Relaxed crystal structures

La2Ce2O7 (Fd-3m), relaxed in r2SCAN:
{"group": "Fd-3m", "origin": 2, "cell": {"a": 11.188}, "sites": [["La", "16c", 0, 0, 0], ["Ce", "16d", 0.5, 0.5, 0.5], ["O", "8a", 0.125, 0.125, 0.125], ["O", "48f", 0.4058, 0.125, 0.125]]}

Na2CeO3 (C2/m), relaxed in r2SCAN:
{"group": "C2/m", "cell": {"a": 6.019, "b": 10.382, "c": 5.835, "beta": 110.46}, "sites": [["Ce", "4g", 0, 0.1674, 0], ["Na", "2b", 0, 0.5, 0], ["Na", "2c", 0, 0, 0.5], ["Na", "4h", 0, 0.6573, 0.5], ["O", "4i", 0.2127, 0, 0.2231], ["O", "8j", 0.2554, 0.3187, 0.2175]]}

CeSiO4 (I41/amd), relaxed in r2SCAN:
{"group": "I4_1/amd", "origin": 2, "cell": {"a": 6.996, "c": 6.234}, "sites": [["Ce", "4a", 0, 0.75, 0.125], ["Si", "4b", 0, 0.25, 0.375], ["O", "16h", 0, 0.0712, 0.2066]]}

K2CeO3 (C2/m), relaxed in r2SCAN:
{"group": "C2/m", "cell": {"a": 6.267, "b": 10.815, "c": 6.565, "beta": 108.99}, "sites": [["Ce", "4g", 0, 0.1673, 0], ["K", "2b", 0, 0.5, 0], ["K", "2c", 0, 0, 0.5], ["K", "4h", 0, 0.656, 0.5], ["O", "4i", 0.1817, 0, 0.1942], ["O", "8j", 0.2602, 0.3068, 0.1952]]}

Ce(TeO3)2 (P21/c), relaxed in r2SCAN:
{"group": "P2_1/n", "cell": {"a": 7.079, "b": 11.18, "c": 7.385, "beta": 107.71}, "sites": [["Ce", "4e", 0.2411, 0.0916, -0.0029], ["Te", "4e", 0.268, 0.4219, 0.0413], ["Te", "4e", 0.2383, 0.7763, 0.9325], ["O", "4e", 0.3594, 0.2515, 0.8307], ["O", "4e", 0.1793, 0.2774, 0.1162], ["O", "4e", 0.4132, 0.9008, 0.9128], ["O", "4e", 0.0694, 0.9029, -0.0436], ["O", "4e", 0.3232, 0.0209, 0.2934], ["O", "4e", 0.0382, 0.0977, 0.6835]]}

CeCu2O3 (P63cm), relaxed in r2SCAN:
{"group": "P6_3cm", "cell": {"a": 6.148, "c": 11.662}, "sites": [["Ce", "4b", "1/3", "2/3", 0], ["Cu", "2a", 0, 0, 0.1053], ["Cu", "6c", 0.3631, 0, 0.2477], ["O", "6c", 0.3264, 0, 0.0941], ["O", "6c", 0.402, 0, 0.3997]]}

CeP2O7 (Pa-3), relaxed in r2SCAN:
{"group": "Pa-3", "cell": {"a": 8.846}, "sites": [["Ce", "4a", 0, 0, 0], ["P", "8c", 0.3972, 0.3972, 0.3972], ["O", "4b", 0.5, 0.5, 0.5], ["O", "24d", 0.4268, 0.4441, 0.235]]}

Sr2CeO4 (Pbam), relaxed in r2SCAN:
{"group": "Pbam", "cell": {"a": 6.118, "b": 10.336, "c": 3.617}, "sites": [["Ce", "2a", 0, 0, 0], ["Sr", "4h", 0.0637, 0.3207, 0.5], ["O", "4h", 0.2267, 0.0431, 0.5], ["O", "4g", 0.3566, 0.3058, 0]]}

Ba2CeO4 (Pbam), relaxed in r2SCAN:
{"group": "Pbam", "cell": {"a": 6.456, "b": 10.888, "c": 3.694}, "sites": [["Ce", "2a", 0, 0, 0], ["Ba", "4h", 0.0607, 0.3223, 0.5], ["O", "4h", 0.2125, 0.0442, 0.5], ["O", "4g", 0.3645, 0.3158, 0]]}
